Relaxed structures from a DFT study of interstitial Cu at the Ga core of the 90° Shockley partial in GaAs (F-43m)

They can include metastable forms and reference structures, such as a clean host or a free molecule. Learned potentials proposed many of the starting structures, and made any amorphous part.

The defect in the dipole's cell (As288CuGa288, charge +2, net moment 1 μB), relaxed in r2SCAN:
577
Lattice="19.6274 -19.6999 0.0151 21.968 19.6999 -0.0305 0 0 16.0337" pbc="T T T"
As 20.426 -16.822 0.013
Ga 22.712 -15.987 0.017
As 15.68 -13.533 0.012
As 22.618 -13.533 0.011
Ga 17.999 -12.708 0.013
Ga 24.896 -12.67 0.008
As 10.979 -10.26 0.022
As 17.967 -10.248 0.007
As 24.875 -10.23 0.002
Ga 20.286 -9.431 0.006
As 20.321 -6.972 0.002
As 27.199 -6.988 -0.001
Ga 8.581 -6.154 0.019
Ga 29.502 -6.197 0.018
Ga 22.638 -6.149 0
As 8.483 -3.698 0.023
As 22.759 -3.689 -0.006
As 29.559 -3.741 0.011
Ga 3.801 -2.868 0.017
Ga 1.093 0.42 0.025
As 35.445 2.826 0.004
As 21.146 2.876 -0.009
As 14.408 3.06 0.001
Ga 23.478 3.711 -0.01
Ga 37.756 3.71 -0.01
Ga 16.689 3.795 0.005
As 30.6 6.102 0.03
As 16.73 6.219 0.006
As 23.583 6.164 -0.004
Ga 12.143 7.003 -0.013
Ga 19.024 7.013 -0.003
Ga 25.913 6.973 0.001
Ga 32.938 6.951 0
As 12.134 9.427 -0.008
As 25.943 9.432 -0.002
As 19.031 9.454 0.002
Ga 14.432 10.218 0.028
Ga 28.267 10.246 0.011
Ga 21.328 10.274 -0.006
As 21.282 12.726 -0.009
As 28.234 12.709 -0.004
Ga 16.689 13.47 -0.009
Ga 23.583 13.545 -0.011
As 23.469 15.999 -0.021
Ga 18.849 16.802 -0.019
As 3.434 -0.417 0.085
Ga 7.808 0.441 0.063
Ga 30.586 3.617 0.084
As 14.404 12.653 0.069
Ga 31.87 -3.014 0.215
Ga 13.921 0.685 0.19
As 32.428 -0.625 0.724
Ga 11.484 0.597 1.432
As 34.721 -0.615 1.741
As 12.244 -3.609 1.871
As 28.784 -0.474 1.945
Ga 24.326 0.428 1.928
As 10.964 2.958 1.935
As 16.982 -16.815 2.014
Ga 19.284 -15.981 2.02
As 19.168 -13.529 2.015
As 26.042 -13.496 1.996
Ga 14.471 -12.75 2.017
Ga 21.471 -12.709 2.014
As 14.466 -10.268 2.01
As 21.437 -10.255 2.008
As 28.304 -10.248 1.994
Ga 30.613 -9.495 2.005
Ga 9.814 -9.407 2.031
Ga 16.799 -9.436 2.014
Ga 23.737 -9.427 2.009
As 30.603 -7.072 2.009
As 16.84 -6.966 2.014
As 23.765 -6.976 2.004
As 9.822 -6.915 2.018
Ga 19.177 -6.153 2.008
Ga 26.071 -6.173 2
Ga 12.175 -6.092 1.95
As 5.016 -3.675 2.029
As 19.304 -3.691 2.009
As 26.162 -3.716 1.995
Ga 35.104 -3.033 2.008
Ga 21.642 -2.857 1.996
Ga 28.466 -2.931 2.011
Ga 14.669 -2.812 1.963
As 15.149 -0.377 2.008
As 21.97 -0.409 1.975
Ga 17.467 0.433 1.992
Ga 39.272 0.433 1.977
As 4.232 2.876 2.003
As 17.73 2.883 2.004
As 24.637 2.874 1.984
Ga 34.155 3.571 2.009
Ga 20.036 3.709 2.001
Ga 27.01 3.669 1.996
Ga 6.478 3.768 1.974
Ga 13.223 3.834 1.974
As 27.087 6.137 2
As 34.101 6.071 1.996
As 13.272 6.248 2.007
As 20.134 6.162 2.001
Ga 29.435 6.937 2.041
Ga 8.695 7.026 1.958
Ga 15.58 6.998 2.01
Ga 22.443 6.992 2.002
As 15.582 9.43 2.027
As 22.474 9.449 2.001
As 29.459 9.424 2.015
Ga 17.874 10.249 2.008
Ga 24.788 10.27 2.002
As 17.832 12.694 2.007
As 24.758 12.731 1.997
Ga 20.117 13.528 1.997
Ga 27.074 13.562 2.003
As 20.004 15.98 1.985
Ga 22.283 16.818 1.983
As 21.962 19.275 1.995
Ga 32.889 -6.296 2.116
Ga 7.332 -2.807 2.064
Ga 4.623 0.428 2.074
As 31.707 2.771 2.137
As 32.852 -3.867 2.24
As 7.007 -0.349 2.21
Ga 31.029 0.397 2.452
As 11.797 -0.401 3.668
Ga 11.167 -2.798 3.915
As 38.073 -0.428 3.917
Ga 27.641 0.406 3.901
Ga 35.689 0.416 3.88
As 20.44 -16.821 4.023
Ga 22.727 -15.987 4.026
As 15.676 -13.544 4.017
As 22.616 -13.539 4.019
Ga 17.997 -12.716 4.017
Ga 24.903 -12.712 4.015
As 10.981 -10.27 4.028
As 17.97 -10.257 4.013
As 24.862 -10.269 4.011
Ga 27.156 -9.472 4.003
Ga 13.305 -9.405 4.008
Ga 20.288 -9.438 4.012
As 20.325 -6.98 4.008
As 27.155 -7.041 4.007
As 13.326 -6.916 3.987
Ga 29.464 -6.329 4.012
Ga 22.638 -6.152 4.006
Ga 15.677 -6.113 4.01
Ga 8.667 -6.022 4.027
As 29.456 -3.916 4
As 36.235 -3.765 4.032
As 22.756 -3.697 3.999
As 15.774 -3.638 4.012
As 8.688 -3.507 4.03
Ga 3.783 -2.878 4.024
Ga 25.072 -2.877 3.997
Ga 18.159 -2.849 4.006
As 3.455 -0.421 4.04
As 18.499 -0.402 4.034
As 25.341 -0.423 3.969
Ga 1.129 0.426 4.008
Ga 14.077 0.438 4.029
Ga 20.861 0.428 4.002
As 28.148 2.828 4.023
As 14.296 2.895 3.961
As 21.157 2.876 4.001
As 35.416 2.858 3.997
As 7.567 3.005 3.998
Ga 16.597 3.706 3.997
Ga 23.492 3.706 3.994
Ga 37.754 3.699 3.98
Ga 9.837 3.836 3.953
As 16.687 6.153 4.01
As 23.598 6.167 4
As 9.843 6.256 3.955
Ga 32.94 6.937 4.01
Ga 12.135 7.036 4.004
Ga 18.989 6.973 4.003
Ga 25.928 6.987 4.001
As 19.014 9.422 4.006
As 12.128 9.457 4.011
As 25.969 9.457 4.001
Ga 14.44 10.205 4.038
Ga 21.312 10.256 4.004
Ga 28.299 10.294 4.011
As 21.272 12.71 4.001
As 28.302 12.78 4
Ga 16.688 13.487 4.019
Ga 23.573 13.534 3.998
As 23.455 15.989 3.99
Ga 18.85 16.82 3.982
Ga 30.57 3.609 4.133
As 30.595 6.094 4.073
As 14.421 12.63 4.079
Ga 31.665 -3.041 4.243
Ga 8.052 0.616 4.277
As 31.148 -0.638 4.771
Ga 10.303 0.629 5.286
As 28.845 -0.623 5.76
As 34.773 -0.48 5.926
Ga 39.246 0.422 5.93
As 10.939 2.933 5.911
As 16.961 -16.823 6.019
Ga 19.271 -15.992 6.024
As 19.16 -13.538 6.025
As 26.043 -13.494 6.033
Ga 14.508 -12.708 6.021
Ga 21.466 -12.718 6.025
As 21.429 -10.264 6.02
As 28.307 -10.251 6.009
As 14.485 -10.241 6.008
Ga 30.608 -9.475 6.033
Ga 9.816 -9.406 6.031
Ga 16.813 -9.423 6.013
Ga 23.73 -9.44 6.014
As 16.849 -6.96 6.004
As 23.752 -6.992 6.013
As 30.601 -7.048 6.039
As 9.826 -6.911 6.028
Ga 19.184 -6.15 6.009
Ga 26.058 -6.205 6.015
Ga 12.172 -6.077 6.006
As 26.123 -3.759 6.01
As 5.002 -3.699 6.017
As 19.309 -3.693 6.001
As 12.228 -3.584 6.003
Ga 28.421 -3.027 5.985
Ga 21.647 -2.861 6.004
Ga 35.076 -2.942 6.018
Ga 7.308 -2.822 6.019
Ga 14.637 -2.809 6.044
As 21.969 -0.413 6.003
Ga 17.355 0.431 6.048
Ga 24.296 0.44 5.99
As 4.233 2.884 6.022
As 17.699 2.872 6.005
As 24.62 2.883 6.005
Ga 13.218 3.747 5.954
Ga 20.023 3.699 6.001
Ga 26.978 3.698 6
Ga 34.234 3.688 6.039
Ga 6.489 3.771 6.024
As 34.154 6.15 6.012
As 13.257 6.184 5.991
As 20.125 6.154 6.006
As 27.077 6.159 6.013
Ga 8.703 7.017 5.977
Ga 15.559 6.973 6.014
Ga 22.439 6.982 6.003
Ga 29.421 6.968 6.049
As 15.575 9.41 6.038
As 22.47 9.438 6.006
As 29.455 9.446 6.023
Ga 17.871 10.227 6.011
Ga 24.786 10.259 6.005
As 17.839 12.671 6.01
As 24.753 12.718 6
Ga 20.117 13.532 6.002
Ga 27.068 13.544 5.999
As 20.004 15.989 5.99
Ga 22.286 16.827 5.992
As 21.972 19.286 5.969
Ga 32.897 -6.286 6.093
As 6.791 -0.402 6.115
Ga 4.49 0.429 6.073
As 32.864 -3.854 6.172
As 14.955 -0.354 6.152
As 31.908 2.823 6.151
Ga 32.547 0.442 6.459
As 10.284 -0.392 7.625
Ga 10.836 -2.806 7.921
As 25.499 -0.421 7.931
Ga 27.895 0.419 7.893
Ga 35.927 0.391 7.882
Ga 9.868 3.789 7.925
As 20.433 -16.821 8.031
Ga 22.72 -15.987 8.035
As 15.679 -13.533 8.029
As 22.622 -13.533 8.03
Ga 17.998 -12.707 8.029
Ga 24.902 -12.673 8.025
As 10.979 -10.258 8.039
As 17.967 -10.246 8.023
As 24.877 -10.232 8.021
Ga 13.312 -9.428 8.015
Ga 20.286 -9.431 8.022
Ga 27.182 -9.441 8.018
As 13.353 -6.953 7.99
As 20.32 -6.972 8.018
As 27.2 -6.993 8.021
Ga 29.502 -6.198 8.036
Ga 8.6 -6.124 8.033
Ga 15.699 -6.149 8.014
Ga 22.638 -6.15 8.017
As 36.225 -3.792 8.005
As 8.512 -3.657 8.034
As 15.824 -3.687 8.007
As 22.759 -3.69 8.012
As 29.558 -3.742 8.028
Ga 3.808 -2.868 8.033
Ga 18.187 -2.871 8.011
Ga 25.08 -2.862 8.007
As 18.525 -0.425 8.004
As 38.223 -0.436 7.966
Ga 1.101 0.421 8.038
Ga 20.853 0.429 7.995
As 35.445 2.826 8.021
As 7.63 2.898 8.009
As 21.143 2.875 8.007
As 28.185 2.856 7.981
As 14.325 3.021 8.002
Ga 23.478 3.713 8.006
Ga 37.756 3.71 8.006
Ga 16.642 3.75 8.007
As 30.601 6.103 8.047
As 9.845 6.214 7.973
As 16.703 6.185 8.018
As 23.584 6.166 8.012
Ga 12.14 6.995 7.995
Ga 19.004 6.993 8.012
Ga 25.915 6.978 8.017
Ga 32.938 6.952 8.017
As 12.133 9.421 8.006
As 19.021 9.438 8.018
As 25.949 9.44 8.015
Ga 14.431 10.213 8.043
Ga 21.32 10.265 8.01
Ga 28.275 10.259 8.027
As 21.28 12.72 8.007
As 28.249 12.727 8.012
Ga 16.687 13.468 8.007
Ga 23.582 13.543 8.005
As 23.473 15.999 7.996
Ga 18.847 16.8 7.997
As 3.449 -0.416 8.094
Ga 7.95 0.44 8.087
Ga 30.587 3.617 8.101
As 14.403 12.649 8.085
Ga 31.869 -3.014 8.232
Ga 13.96 0.631 8.199
As 32.427 -0.626 8.741
Ga 11.573 0.614 9.422
As 34.72 -0.616 9.758
As 12.231 -3.598 9.878
Ga 24.329 0.429 9.942
As 10.979 2.944 9.917
As 16.982 -16.815 10.029
Ga 19.283 -15.98 10.034
As 19.168 -13.529 10.031
As 26.047 -13.499 10.016
Ga 14.47 -12.749 10.034
Ga 21.471 -12.708 10.03
As 14.465 -10.266 10.027
As 21.436 -10.255 10.025
As 28.311 -10.27 10.018
Ga 30.613 -9.5 10.02
Ga 9.813 -9.403 10.047
Ga 16.799 -9.436 10.031
Ga 23.736 -9.428 10.026
As 30.603 -7.076 10.025
As 16.838 -6.966 10.032
As 23.765 -6.977 10.021
As 9.823 -6.908 10.035
Ga 19.175 -6.154 10.025
Ga 26.071 -6.173 10.019
Ga 12.172 -6.084 9.963
As 5.024 -3.672 10.045
As 19.302 -3.692 10.026
As 26.162 -3.717 10.012
Ga 35.103 -3.034 10.024
Ga 21.642 -2.858 10.013
Ga 28.466 -2.931 10.028
Ga 14.66 -2.839 9.989
As 28.785 -0.475 9.962
As 21.972 -0.41 9.989
Ga 17.474 0.435 10.012
Ga 39.268 0.433 9.987
As 4.239 2.876 10.025
As 17.713 2.881 10.014
As 24.638 2.875 9.999
Ga 34.154 3.571 10.025
Ga 20.027 3.709 10.011
Ga 27.012 3.671 10.011
Ga 6.486 3.768 9.988
Ga 13.224 3.841 10.009
As 27.088 6.139 10.016
As 34.1 6.071 10.012
As 20.129 6.16 10.015
As 13.271 6.252 10.02
Ga 8.711 6.996 9.987
Ga 15.58 6.995 10.027
Ga 22.44 6.992 10.016
As 15.582 9.426 10.042
As 22.473 9.448 10.016
As 29.46 9.427 10.031
Ga 17.873 10.246 10.024
Ga 24.788 10.271 10.017
As 17.831 12.691 10.023
As 24.761 12.733 10.012
Ga 20.116 13.526 10.012
Ga 27.078 13.565 10.019
As 20.003 15.978 10
Ga 22.282 16.817 9.998
As 21.956 19.273 10
Ga 32.888 -6.299 10.132
Ga 7.344 -2.807 10.078
As 15.149 -0.407 10.064
Ga 4.636 0.429 10.077
Ga 29.436 6.939 10.057
As 7.032 -0.349 10.198
As 31.707 2.77 10.154
As 32.851 -3.869 10.256
Ga 31.03 0.397 10.469
As 11.79 -0.407 11.687
Ga 11.166 -2.805 11.937
As 38.074 -0.429 11.931
Ga 27.642 0.406 11.916
Ga 35.69 0.415 11.896
As 20.437 -16.821 12.037
Ga 22.723 -15.986 12.043
As 15.675 -13.544 12.033
As 22.614 -13.538 12.035
Ga 17.996 -12.717 12.033
Ga 24.901 -12.712 12.03
As 10.98 -10.269 12.043
As 17.969 -10.258 12.03
As 24.862 -10.269 12.027
Ga 27.159 -9.477 12.019
Ga 13.303 -9.402 12.024
Ga 20.287 -9.438 12.028
As 20.324 -6.981 12.024
As 27.156 -7.045 12.022
As 13.323 -6.911 12.002
Ga 29.464 -6.331 12.028
Ga 22.637 -6.152 12.022
Ga 15.677 -6.117 12.032
Ga 8.666 -6.024 12.047
As 29.456 -3.917 12.016
As 36.235 -3.765 12.048
As 22.756 -3.696 12.015
As 15.772 -3.644 12.038
Ga 3.78 -2.88 12.037
Ga 18.157 -2.851 12.024
Ga 25.072 -2.875 12.012
As 3.437 -0.424 12.028
As 25.342 -0.422 11.985
Ga 1.117 0.425 12.009
Ga 20.867 0.43 12.014
As 28.148 2.828 12.039
As 14.301 2.899 11.987
As 21.155 2.878 12.011
As 35.415 2.857 12.013
As 7.568 3.009 12.028
Ga 16.603 3.707 12.02
Ga 23.491 3.707 12.006
Ga 37.753 3.699 11.996
Ga 9.866 3.756 11.96
As 9.862 6.198 11.988
As 16.689 6.155 12.028
As 23.597 6.167 12.014
Ga 32.94 6.937 12.025
Ga 12.139 7.032 12.023
Ga 18.992 6.973 12.021
Ga 25.928 6.987 12.017
As 19.015 9.422 12.022
As 12.127 9.453 12.027
As 25.968 9.457 12.017
Ga 21.313 10.256 12.02
Ga 28.299 10.293 12.027
As 21.272 12.71 12.016
As 28.301 12.779 12.018
Ga 16.688 13.486 12.034
Ga 23.572 13.532 12.013
As 23.453 15.987 12.004
Ga 18.849 16.82 11.997
As 8.686 -3.508 12.052
As 18.505 -0.404 12.053
Ga 14.07 0.438 12.075
Ga 30.57 3.609 12.149
As 30.595 6.095 12.089
Ga 14.439 10.202 12.054
As 14.42 12.628 12.095
Ga 31.665 -3.042 12.26
Ga 7.949 0.619 12.3
As 31.149 -0.638 12.787
Ga 10.197 0.537 13.26
As 28.845 -0.622 13.776
As 34.776 -0.48 13.944
Ga 39.247 0.421 13.945
As 16.958 -16.824 14.034
Ga 19.267 -15.993 14.039
As 19.158 -13.538 14.04
As 26.039 -13.491 14.049
Ga 14.508 -12.708 14.037
Ga 21.463 -12.718 14.04
As 21.428 -10.264 14.036
As 28.309 -10.261 14.022
As 14.484 -10.24 14.024
Ga 30.608 -9.477 14.049
Ga 9.815 -9.409 14.047
Ga 16.813 -9.425 14.031
Ga 23.728 -9.439 14.029
As 16.85 -6.962 14.023
As 23.752 -6.991 14.028
As 9.824 -6.915 14.047
Ga 19.184 -6.151 14.025
Ga 26.057 -6.202 14.027
Ga 12.172 -6.077 14.026
As 26.123 -3.757 14.025
As 4.99 -3.707 14.034
As 19.311 -3.693 14.017
As 12.227 -3.581 14.028
Ga 28.422 -3.026 14.001
Ga 21.648 -2.86 14.019
Ga 35.077 -2.943 14.035
Ga 7.296 -2.835 14.038
As 21.969 -0.412 14.019
Ga 24.296 0.441 14.005
As 4.224 2.882 14.036
As 11.014 2.939 13.988
As 17.71 2.881 14.027
As 24.618 2.884 14.02
Ga 20.029 3.701 14.016
Ga 26.976 3.698 14.015
Ga 13.293 3.799 14.002
As 34.154 6.15 14.029
As 13.279 6.224 14.014
As 20.13 6.157 14.024
As 27.076 6.158 14.029
Ga 8.706 7.003 13.992
Ga 15.582 6.995 14.035
Ga 22.442 6.982 14.019
As 22.47 9.438 14.022
As 29.454 9.443 14.04
Ga 17.879 10.238 14.028
Ga 24.785 10.256 14.021
As 17.842 12.679 14.026
As 24.747 12.714 14.016
Ga 20.12 13.536 14.018
Ga 27.061 13.537 14.015
As 20.005 15.992 14.006
Ga 22.286 16.828 14.007
As 21.974 19.287 13.982
As 30.601 -7.05 14.056
Ga 32.897 -6.287 14.109
Ga 14.64 -2.792 14.067
As 6.706 -0.419 14.119
Ga 4.43 0.421 14.073
Ga 17.365 0.438 14.064
Ga 34.235 3.688 14.055
Ga 6.478 3.776 14.053
Ga 29.42 6.966 14.065
As 15.584 9.427 14.056
As 32.865 -3.854 14.189
As 14.978 -0.337 14.181
As 31.908 2.823 14.168
Ga 32.549 0.442 14.476
Cu 11.81 0.898 15.067
As 10.056 -0.534 15.738
As 25.497 -0.42 15.948
Ga 27.894 0.419 15.91
Ga 35.93 0.391 15.9
Ga 13.313 -9.43 16.032
Ga 27.18 -9.435 16.024
As 13.354 -6.955 16.008
Ga 15.7 -6.146 16.031
As 36.227 -3.79 16.022
As 15.828 -3.684 16.023
Ga 10.816 -2.888 15.965
Ga 18.19 -2.867 16.027
Ga 25.08 -2.862 16.023
As 18.532 -0.422 16.021
As 38.228 -0.434 15.985
Ga 20.856 0.429 16.011
As 7.63 2.906 16.024
As 28.183 2.856 15.997
Ga 9.873 3.798 15.979
As 9.845 6.223 15.995
